Relaxed structures from a DFT study of one Pt atom on free-standing monolayer 1T-PtSe2 with one Pt vacancy

They can include metastable forms and reference structures, such as a clean host or a free molecule. Learned potentials proposed many of the starting structures, and made any amorphous part.

A slab (16 Pt and 32 Se atoms), relaxed in r2SCAN+rVV10:
48
Lattice="14.737 0 0 -7.3685 12.7626 0 0 0 17" pbc="T T F"
Se 12.741 1.117 6.346
Se 1.921 1.143 6.38
Se 5.505 1.034 6.477
Se 9.201 1.029 6.485
Se -0.006 4.211 6.497
Se 3.704 4.246 6.463
Se 7.354 4.239 6.48
Se 11.029 4.232 6.479
Se -1.859 7.409 6.476
Se 1.84 7.422 6.487
Se 9.18 7.448 6.529
Se -3.764 10.595 6.467
Se -0.007 10.604 6.484
Se 5.559 7.512 6.573
Se 3.769 10.573 6.55
Se 7.395 12.502 7.429
Pt 12.875 3.145 7.796
Pt 1.84 3.169 7.825
Pt 5.515 3.164 7.804
Pt 9.194 3.162 7.807
Pt 11.044 6.348 7.819
Pt -0.01 6.353 7.803
Pt 3.687 6.361 7.812
Pt 7.362 6.352 7.848
Pt -1.885 9.545 7.785
Pt 1.852 9.544 7.817
Pt -3.72 12.741 7.774
Pt -0.02 12.73 7.811
Pt 3.674 12.743 7.804
Pt 9.195 9.515 7.88
Pt 5.534 9.499 8.013
Se -0.087 1.98 9.085
Se 3.679 2.092 9.138
Se 7.351 2.096 9.134
Se 11.041 2.091 9.141
Se -1.837 5.264 9.132
Se 1.825 5.282 9.135
Se 5.511 5.281 9.149
Se 9.207 5.276 9.148
Se -0.024 8.479 9.131
Se -5.548 11.641 9.101
Se -1.908 11.669 9.109
Se 1.849 11.676 9.136
Se 3.576 8.435 9.223
Se -3.634 8.454 9.164
Se 7.401 8.467 9.221
Se 5.469 11.717 9.193
Pt 13.574 0.618 10.654

A slab (16 Pt and 32 Se atoms), relaxed in r2SCAN+rVV10:
48
Lattice="14.737 0 0 -7.3685 12.7626 0 0 0 17" pbc="T T F"
Se 12.811 1.104 6.338
Se 1.944 1.092 6.361
Se 0.006 4.229 6.423
Se -1.864 7.404 6.449
Se 1.846 7.412 6.443
Se 5.503 1.023 6.462
Se 9.203 1.041 6.461
Se 3.697 4.227 6.452
Se 7.353 4.221 6.473
Se 11.042 4.2 6.497
Se 5.55 7.484 6.534
Se 9.178 7.454 6.518
Se 3.767 10.543 6.477
Se -3.764 10.59 6.465
Se -0.005 10.598 6.451
Se 7.405 12.563 7.592
Pt 3.704 12.723 7.722
Pt -1.814 3.146 7.77
Pt 1.833 3.146 7.76
Pt 5.521 3.151 7.793
Pt 9.197 3.151 7.832
Pt 7.353 6.34 7.814
Pt 11.044 6.342 7.803
Pt -0.003 6.352 7.759
Pt 3.683 6.355 7.787
Pt -1.879 9.538 7.763
Pt 1.858 9.535 7.77
Pt -3.701 12.725 7.779
Pt -0.005 12.722 7.783
Pt 9.185 9.519 7.88
Pt 5.522 9.487 7.956
Se 0.008 2.061 9.051
Se 3.673 2.091 9.112
Se 7.351 2.074 9.13
Se 11.129 2.053 9.134
Se -1.822 5.269 9.102
Se 1.824 5.266 9.085
Se 5.51 5.275 9.127
Se 9.204 5.28 9.144
Se -3.628 8.451 9.146
Se -0.013 8.469 9.097
Se -1.875 11.655 9.099
Se 1.882 11.671 9.079
Se 3.574 8.431 9.183
Se 7.38 8.458 9.192
Se -5.488 11.622 9.161
Se 5.521 11.682 9.172
Pt 12.093 0.508 10.662

A slab (16 Pt and 32 Se atoms), relaxed in r2SCAN+rVV10:
48
Lattice="14.737 0 0 -7.3685 12.7626 0 0 0 17" pbc="T T F"
Pt -0.021 0.513 6.934
Se 2.232 1.217 6.931
Se 12.464 1.217 6.931
Se -0.02 4.206 7.209
Se 3.725 4.251 7.243
Se 10.971 4.251 7.243
Se 5.527 0.996 7.301
Se 9.169 0.996 7.301
Se 7.348 4.232 7.307
Se -1.875 7.4 7.287
Se 1.834 7.4 7.287
Se -3.749 10.54 7.322
Se 3.708 10.54 7.322
Se -0.02 10.579 7.319
Se 5.562 7.464 7.362
Se 9.134 7.463 7.361
Se 7.347 11.598 8.436
Pt 1.85 3.154 8.511
Pt 12.846 3.153 8.511
Pt 5.51 3.142 8.61
Pt 9.186 3.142 8.61
Pt -0.02 6.311 8.582
Pt 3.666 6.338 8.63
Pt 11.03 6.338 8.63
Pt -1.874 9.51 8.637
Pt 1.832 9.51 8.637
Pt -3.691 12.701 8.596
Pt 3.649 12.701 8.596
Pt 7.348 6.33 8.684
Pt -0.021 12.704 8.651
Pt 5.462 9.479 8.784
Pt 9.234 9.478 8.784
Se 3.642 2.082 9.89
Se 11.054 2.082 9.89
Se -0.02 2.309 9.942
Se -1.837 5.217 9.899
Se 1.796 5.217 9.899
Se 7.348 2.076 9.957
Se 5.488 5.249 9.963
Se 9.208 5.249 9.963
Se -3.619 8.411 10.016
Se -0.02 8.417 9.957
Se 3.578 8.411 10.016
Se -1.898 11.628 9.982
Se 1.857 11.628 9.982
Se 7.348 8.432 10.07
Se -5.364 11.618 10.056
Se 5.323 11.619 10.057

A slab (16 Pt and 32 Se atoms), relaxed in r2SCAN+rVV10:
48
Lattice="14.737 0 0 -7.3685 12.7626 0 0 0 17" pbc="T T F"
Se 5.501 1.021 7.145
Se 9.232 1.021 7.146
Se 1.938 1.098 7.085
Se 12.794 1.098 7.086
Se 3.677 4.197 7.138
Se 7.367 4.214 7.145
Se 11.056 4.196 7.139
Se -1.848 7.404 7.124
Se 1.843 7.404 7.124
Pt 7.366 10.538 7.093
Se -3.74 10.6 7.145
Se -0.002 10.601 7.127
Se 3.735 10.601 7.145
Se -0.002 4.21 7.168
Se 5.55 7.435 7.152
Se 9.183 7.435 7.152
Pt -1.857 9.535 8.446
Pt 1.852 9.535 8.445
Se 7.366 12.542 8.377
Pt 5.522 3.147 8.471
Pt 9.211 3.147 8.472
Pt 1.836 3.157 8.497
Pt 12.897 3.157 8.497
Pt 3.682 6.339 8.454
Pt 7.366 6.341 8.483
Pt 11.05 6.339 8.454
Pt -0.002 6.351 8.464
Pt 5.516 9.517 8.536
Pt 9.216 9.517 8.535
Pt -3.69 12.722 8.482
Pt -0.002 12.721 8.464
Pt 3.685 12.722 8.483
Se 3.686 2.087 9.811
Se 7.366 2.081 9.794
Se 11.047 2.087 9.812
Se -1.849 5.295 9.791
Se 1.845 5.295 9.791
Se 5.517 5.276 9.792
Se 9.215 5.276 9.792
Se -3.647 8.451 9.808
Se -0.002 8.484 9.771
Se 3.642 8.451 9.808
Se 7.366 8.457 9.834
Se -1.858 11.652 9.789
Se 1.853 11.651 9.789
Se -0.002 2.152 9.871
Se -5.407 11.571 9.914
Se 5.401 11.57 9.915

A slab (16 Pt and 32 Se atoms), relaxed in r2SCAN+rVV10:
48
Lattice="14.737 0 0 -7.3685 12.7626 0 0 0 17" pbc="T T F"
Se 2.307 1.14 6.882
Se 12.426 1.14 6.883
Se -0.002 4.223 7.005
Se 3.775 4.274 7.14
Se 10.957 4.274 7.14
Se 5.586 1.052 7.198
Se 9.147 1.052 7.199
Se -1.853 7.409 7.205
Se 1.849 7.409 7.205
Se -0.002 10.618 7.233
Se 7.366 4.325 7.262
Se -3.704 10.543 7.33
Se 3.7 10.543 7.33
Se -0.002 0.022 7.441
Se 5.53 7.52 7.381
Se 9.202 7.52 7.381
Pt 1.884 3.121 8.311
Pt 12.848 3.121 8.311
Pt 5.549 3.191 8.535
Pt 9.183 3.192 8.535
Pt -0.002 6.295 8.461
Pt -3.618 12.735 8.53
Pt 3.614 12.735 8.53
Pt 3.662 6.321 8.556
Pt 11.071 6.321 8.556
Pt -1.818 9.503 8.578
Pt 1.814 9.503 8.578
Pt -0.002 12.724 8.589
Pt 7.366 6.418 8.653
Pt -5.347 9.485 8.853
Pt 5.342 9.485 8.853
Pt 7.366 11.138 8.998
Se -0.002 1.84 9.279
Se 3.672 2.134 9.788
Se 11.06 2.134 9.788
Se -1.785 5.144 9.765
Se 1.78 5.144 9.765
Se 7.366 2.112 9.895
Se 5.505 5.29 9.91
Se 9.228 5.29 9.91
Se -0.002 8.376 9.876
Se -1.844 11.646 9.911
Se 1.839 11.645 9.911
Se -3.445 8.308 10.034
Se 3.44 8.308 10.034
Se 7.366 8.539 10.113
Se -5.224 11.622 10.118
Se 5.22 11.622 10.117

A slab (16 Pt and 32 Se atoms), relaxed in r2SCAN+rVV10:
48
Lattice="14.737 0 0 -7.3685 12.7626 0 0 0 17" pbc="T T F"
Se -6.645 12.633 6.582
Se 2.457 1.299 7.095
Se -0.036 4.164 7.405
Se 5.614 1.046 7.541
Se 11.013 4.177 7.536
Se 3.748 4.306 7.501
Se -1.879 7.387 7.486
Se 1.833 7.411 7.544
Se -3.762 10.596 7.512
Se 12.685 0.857 7.552
Se 9.152 0.994 7.637
Se 7.371 4.255 7.572
Se 5.531 7.536 7.641
Se 9.147 7.453 7.559
Se -0.022 10.587 7.605
Se 3.667 10.593 7.692
Pt 1.87 3.124 8.68
Pt 12.881 3.053 8.775
Pt -0.038 6.293 8.788
Pt 11.02 6.328 8.836
Pt -1.898 9.503 8.85
Pt 7.1 12.4 8.793
Pt -3.665 12.752 8.786
Pt 5.535 3.182 8.869
Pt 9.187 3.155 8.907
Pt 3.672 6.375 8.899
Pt 7.349 6.384 8.92
Pt 1.801 9.503 8.94
Pt 9.181 9.548 8.924
Pt -0.045 12.702 8.956
Pt 3.567 12.693 9.024
Pt 5.506 9.6 9.057
Se 0.059 1.936 9.919
Se 3.663 2.105 10.119
Se -1.847 5.203 10.106
Se 1.769 5.189 10.12
Se -5.603 11.716 10.051
Se 7.334 2.101 10.244
Se 11.046 2.108 10.23
Se 5.506 5.298 10.225
Se 9.199 5.295 10.207
Se -3.706 8.437 10.154
Se -0.079 8.378 10.189
Se -1.933 11.609 10.218
Se 3.62 8.445 10.279
Se 7.376 8.513 10.27
Se 1.72 11.588 10.348
Se 5.396 11.655 10.418

A slab (16 Pt and 32 Se atoms), relaxed in r2SCAN+rVV10:
48
Lattice="14.737 0 0 -7.3685 12.7626 0 0 0 17" pbc="T T F"
Se 7.367 12.544 6.83
Se 2.166 1.149 6.903
Se 12.565 1.149 6.903
Se -0.002 4.16 7.14
Se 5.548 1.063 7.161
Se 9.185 1.063 7.161
Se 3.703 4.245 7.224
Se 11.029 4.245 7.224
Se -1.857 7.383 7.246
Se 1.853 7.383 7.246
Se -0.002 10.57 7.232
Se 7.366 4.266 7.274
Se -3.787 10.538 7.307
Se 3.782 10.538 7.307
Se 5.569 7.501 7.388
Se 9.163 7.501 7.388
Pt 1.836 3.05 8.436
Pt 12.896 3.05 8.436
Pt -0.002 6.278 8.52
Pt -3.677 12.719 8.517
Pt -0.002 12.711 8.538
Pt 3.673 12.719 8.518
Pt 5.523 3.159 8.556
Pt 9.209 3.159 8.556
Pt 3.677 6.332 8.609
Pt 11.056 6.332 8.609
Pt -1.859 9.509 8.569
Pt 1.855 9.509 8.57
Pt 7.366 6.365 8.686
Pt 5.528 9.548 8.83
Pt 9.205 9.548 8.829
Pt 7.366 12.081 9.138
Se -0.002 1.814 9.724
Se 3.668 2.073 9.834
Se 11.064 2.073 9.835
Se -1.796 5.139 9.842
Se 1.792 5.139 9.842
Se -1.867 11.671 9.848
Se 1.863 11.671 9.848
Se 7.366 2.075 9.862
Se 5.506 5.252 9.943
Se 9.226 5.253 9.943
Se -0.002 8.413 9.873
Se -3.607 8.421 9.97
Se 3.602 8.42 9.97
Se 7.367 8.472 10.1
Se -5.229 11.592 10.17
Se 5.225 11.592 10.17
